Relaxed crystal structures

GdPdIn (P-62m), relaxed in PBE:
{"group": "P-62m", "cell": {"a": 7.693, "c": 3.985}, "sites": [["Gd", "3f", 0.4098, 0, 0], ["In", "3g", 0.7445, 0, 0.5], ["Pd", "1a", 0, 0, 0], ["Pd", "2d", "1/3", "2/3", 0.5]]}

ErPdGe (P-62m), relaxed in PBE:
{"group": "P-62m", "cell": {"a": 6.967, "c": 4.097}, "sites": [["Er", "3f", 0.4207, 0, 0], ["Pd", "3g", 0.7549, 0, 0.5], ["Ge", "1a", 0, 0, 0], ["Ge", "2d", "1/3", "2/3", 0.5]]}

Tm3Pd3AlGe2 (P-62m), relaxed in PBE:
{"group": "P-62m", "cell": {"a": 7.015, "c": 4.005}, "sites": [["Tm", "3f", 0.4263, 0, 0], ["Pd", "3g", 0.7583, 0, 0.5], ["Al", "1a", 0, 0, 0], ["Ge", "2d", "1/3", "2/3", 0.5]]}

Tm3Pd3Ge2Si (P-62m), relaxed in PBE:
{"group": "P-62m", "cell": {"a": 6.939, "c": 4.024}, "sites": [["Tm", "3f", 0.4182, 0, 0], ["Pd", "3g", 0.7608, 0, 0.5], ["Si", "1a", 0, 0, 0], ["Ge", "2d", "1/3", "2/3", 0.5]]}

Ho3Pd3GaGe2 (P-62m), relaxed in PBE:
{"group": "P-62m", "cell": {"a": 7.017, "c": 4.072}, "sites": [["Ho", "3f", 0.4211, 0, 0], ["Pd", "3g", 0.7568, 0, 0.5], ["Ga", "1a", 0, 0, 0], ["Ge", "2d", "1/3", "2/3", 0.5]]}

Lu3Pd3Ge2Si (P-62m), relaxed in PBE:
{"group": "P-62m", "cell": {"a": 6.907, "c": 4.002}, "sites": [["Lu", "3f", 0.4181, 0, 0], ["Pd", "3g", 0.7601, 0, 0.5], ["Si", "1a", 0, 0, 0], ["Ge", "2d", "1/3", "2/3", 0.5]]}
